Relaxed surfaces of Mn2Al2Sb (C2/m)

Miller indices refer to the conventional cell with roughly a = 8.1 Å, b = 4.2 Å, c = 5.2 Å, beta = 94.2°. A slab's termination, or an adsorbate's site, needn't be the most stable one. Unless it was free, the lattice is the bulk crystal's, which may come from another functional.

A (201) slab (16 Al, 16 Mn and 8 Sb atoms), relaxed in r2SCAN:
40
Lattice="4.1103 0 0 0 13.3276 0 0 0 25.9154" pbc="T T F"
Mn 0 0.358 7.614
Al 0 5.46 7.625
Mn 2.055 7.022 7.614
Al 2.055 12.124 7.625
Sb 2.055 2 7.764
Sb 0 8.663 7.764
Mn 0 3.178 8.861
Mn 2.055 9.841 8.861
Al 2.055 4.989 9.292
Al 0 11.653 9.292
Al 0 0.919 10.313
Al 2.055 7.583 10.313
Mn 2.055 2.643 10.602
Mn 0 9.306 10.602
Sb 0 4.076 11.442
Sb 2.055 10.739 11.442
Mn 2.055 5.658 12.02
Mn 0 12.322 12.02
Al 2.055 0.809 12.358
Al 0 7.473 12.358
Al 2.055 3.349 13.557
Al 0 10.013 13.557
Mn 0 5.163 13.895
Mn 2.055 11.827 13.895
Sb 0 0.082 14.473
Sb 2.055 6.746 14.473
Mn 2.055 1.515 15.313
Mn 0 8.179 15.313
Al 0 3.239 15.603
Al 2.055 9.903 15.603
Al 0 5.833 16.624
Al 2.055 12.496 16.624
Mn 0 0.98 17.054
Mn 2.055 7.644 17.054
Sb 2.055 2.158 18.151
Sb 0 8.822 18.151
Mn 0 3.8 18.301
Al 2.055 5.362 18.29
Mn 2.055 10.463 18.301
Al 0 12.026 18.29

A (111) slab (32 Al, 32 Mn and 16 Sb atoms), relaxed in r2SCAN:
80
Lattice="9.0895 0 0 -5.4896 12.8212 0 0 0 26.4721" pbc="T T F"
Sb 0.38 5.485 6.788
Sb 4.925 5.485 6.788
Mn 2.636 4.441 7.668
Mn 7.181 4.441 7.668
Al -2.528 6.919 8.645
Al 2.017 6.919 8.646
Sb -2.839 10.373 8.558
Sb 1.706 10.373 8.559
Mn 0.239 3.413 8.788
Mn 4.784 3.413 8.788
Al 2.493 2.058 8.933
Al 7.037 2.058 8.933
Al 0.165 0.621 9.013
Al 4.709 0.621 9.013
Al -0.344 8.486 9.19
Al 4.201 8.486 9.19
Mn -0.237 5.925 9.487
Mn 4.308 5.925 9.487
Mn -0.638 10.854 10.049
Mn 3.907 10.854 10.05
Mn -3.101 12.627 10.222
Mn 1.444 12.627 10.222
Mn 2.332 4.334 10.252
Mn 6.877 4.334 10.253
Sb 1.641 6.499 11.525
Sb 6.186 6.499 11.525
Al -0.032 4.026 11.618
Al 4.512 4.026 11.618
Al 2.083 2.254 11.713
Al 6.628 2.254 11.713
Al -0.86 8.935 11.81
Al 3.685 8.935 11.81
Al -3.05 10.527 11.782
Al 1.494 10.527 11.782
Sb -5.439 12.81 11.806
Sb -0.894 12.81 11.806
Mn -0.647 6.395 13.043
Mn 3.897 6.395 13.043
Mn 2.291 0.075 13.237
Mn 6.836 0.075 13.237
Mn -3.177 8.449 13.235
Mn 1.368 8.449 13.235
Mn -0.239 2.129 13.429
Mn 4.306 2.129 13.429
Sb -0.937 8.535 14.666
Sb 3.608 8.535 14.666
Al -3.325 10.819 14.69
Al 1.219 10.819 14.69
Al -0.971 12.411 14.662
Al 3.574 12.411 14.662
Al 1.575 6.271 14.759
Al 6.12 6.271 14.759
Sb 2.018 2.025 14.947
Sb 6.562 2.026 14.947
Al -0.854 4.499 14.854
Al 3.691 4.499 14.854
Mn 1.327 4.191 16.22
Mn 5.871 4.191 16.22
Mn -3.275 8.718 16.25
Mn 1.27 8.718 16.25
Mn -1.193 10.491 16.423
Mn 3.351 10.491 16.423
Mn -0.65 2.599 16.985
Mn 3.895 2.599 16.985
Al 4.003 0.038 17.282
Al 8.548 0.038 17.282
Al 1.166 6.466 17.539
Al 5.711 6.466 17.539
Al -1.051 7.903 17.459
Al 3.494 7.903 17.459
Mn -1.125 5.111 17.684
Mn 3.42 5.111 17.684
Al 1.642 1.605 17.827
Al 6.186 1.605 17.827
Sb -3.537 10.973 17.914
Sb 1.008 10.973 17.914
Mn 1.022 4.083 18.804
Mn 5.567 4.083 18.804
Sb -1.266 3.04 19.684
Sb 3.278 3.04 19.685
